Relaxed surfaces of Cu5Na4O6LiF2 (P21/m)

Miller indices refer to the conventional cell with roughly a = 6.1 Å, b = 2.9 Å, c = 23.2 Å, beta = 88.8°. A slab's termination, or an adsorbate's site, needn't be the most stable one. Unless it was free, the lattice is the bulk crystal's, which may come from another functional.

A (001) slab (20 Cu, 8 F, 4 Li, 16 Na and 24 O atoms), relaxed in r2SCAN with the first 42 atoms held:
72
Lattice="2.8702 0 0 0 12.0088 0 0 0 37.3676" pbc="T T F"
Na 2.153 5.541 13.039
Na 2.153 11.545 13.039
Cu 2.153 2.523 13.599
O 0.718 3.826 13.631
Cu 2.153 8.527 13.599
O 0.718 9.831 13.631
O 0.718 1.225 13.663
O 0.718 7.23 13.663
Cu 0.718 1.045 15.484
Cu 0.718 3.999 15.468
Cu 0.718 7.05 15.484
Cu 0.718 10.004 15.468
O 0.718 0.883 17.316
O 0.718 4.171 17.303
Cu 2.153 5.528 17.277
O 0.718 6.887 17.316
O 0.718 10.176 17.303
Cu 2.153 11.532 17.277
Li 2.153 2.382 17.677
Li 2.153 8.387 17.677
F 2.153 2.509 19.507
F 2.153 8.514 19.507
Na 0.718 4.101 19.685
Na 0.718 10.105 19.685
Na 0.718 1.073 20.245
Na 0.718 7.077 20.245
F 2.153 5.46 20.523
F 2.153 11.464 20.523
F 0.718 1.402 22.474
F 0.718 7.407 22.474
Na 2.153 5.789 22.752
Na 2.153 11.794 22.752
Na 2.153 2.761 23.312
Na 2.153 8.766 23.312
F 0.718 4.353 23.49
F 0.718 10.357 23.49
Li 0.718 4.479 25.32
Li 0.718 10.484 25.32
O 2.153 2.69 25.694
O 2.153 5.979 25.681
O 2.153 8.695 25.694
O 2.153 11.984 25.681
O 0.718 0.327 7.61
O 0.718 6.331 7.61
Na 2.153 2.123 7.836
Cu 2.153 5.159 7.756
Na 2.153 8.127 7.836
Cu 2.153 11.163 7.756
O 0.718 3.977 7.951
O 0.718 9.981 7.951
O 2.153 1.993 10.237
O 2.153 7.998 10.237
Na 0.718 3.825 10.324
Na 0.718 9.829 10.325
Cu 0.718 0.812 10.476
Cu 0.718 6.817 10.476
O 2.153 5.635 10.754
O 2.153 11.639 10.754
Cu 0.718 1.334 25.724
Cu 0.718 7.338 25.724
Cu 2.153 2.886 27.519
Cu 2.153 5.816 27.519
Cu 2.153 8.89 27.519
Cu 2.153 11.82 27.519
O 2.153 3.036 29.363
Cu 0.718 4.356 29.378
O 2.153 5.677 29.364
O 2.153 9.04 29.363
Cu 0.718 10.361 29.378
O 2.153 11.682 29.364
Na 0.718 1.354 29.784
Na 0.718 7.359 29.784

A (001) slab (20 Cu, 8 F, 4 Li, 16 Na and 24 O atoms), relaxed in r2SCAN:
72
Lattice="2.8702 0 0 0 12.0088 0 0 0 37.3748" pbc="T T F"
Na 0.718 3.025 7.936
Na 0.718 9.03 7.936
Cu 0.718 0.056 7.977
O 2.153 1.257 7.986
O 2.153 4.843 8.041
Cu 0.718 6.06 7.977
O 2.153 7.261 7.986
O 2.153 10.847 8.041
Na 2.153 4.695 10.351
Na 2.153 10.699 10.351
Cu 2.153 1.656 10.76
O 0.718 2.967 10.789
Cu 2.153 7.66 10.76
O 0.718 8.972 10.789
O 0.718 0.362 10.907
O 0.718 6.366 10.907
Cu 0.718 3.111 12.639
Cu 0.718 9.115 12.639
Cu 0.718 0.194 12.722
Cu 0.718 6.198 12.722
O 0.718 3.281 14.478
Cu 2.153 4.64 14.472
O 0.718 6.002 14.547
O 0.718 9.286 14.478
Cu 2.153 10.645 14.472
O 0.718 12.006 14.547
Li 2.153 1.517 14.883
Li 2.153 7.522 14.883
F 2.153 1.656 16.707
F 2.153 7.661 16.707
Na 0.718 3.244 16.882
Na 0.718 9.248 16.882
Na 0.718 0.212 17.429
Na 0.718 6.216 17.429
F 2.153 4.602 17.715
F 2.153 10.607 17.715
F 0.718 0.545 19.66
F 0.718 6.549 19.66
Na 2.153 4.935 19.946
Na 2.153 10.939 19.946
Na 2.153 1.903 20.493
Na 2.153 7.908 20.493
F 0.718 3.491 20.667
F 0.718 9.495 20.667
Li 0.718 3.63 22.492
Li 0.718 9.634 22.492
O 2.153 5.15 22.828
O 2.153 11.154 22.828
Cu 0.718 0.507 22.903
O 2.153 1.866 22.897
Cu 0.718 6.511 22.903
O 2.153 7.87 22.897
Cu 2.153 2.037 24.736
Cu 2.153 4.953 24.653
Cu 2.153 8.041 24.735
Cu 2.153 10.958 24.653
O 2.153 4.785 26.467
O 2.153 10.79 26.467
O 2.153 2.18 26.586
Cu 0.718 3.492 26.614
O 2.153 8.184 26.586
Cu 0.718 9.496 26.614
Na 0.718 0.452 27.024
Na 0.718 6.456 27.024
O 0.718 0.304 29.334
O 0.718 6.309 29.334
Na 2.153 2.122 29.438
O 0.718 3.89 29.389
Cu 2.153 5.092 29.398
Na 2.153 8.126 29.438
O 0.718 9.895 29.389
Cu 2.153 11.096 29.398
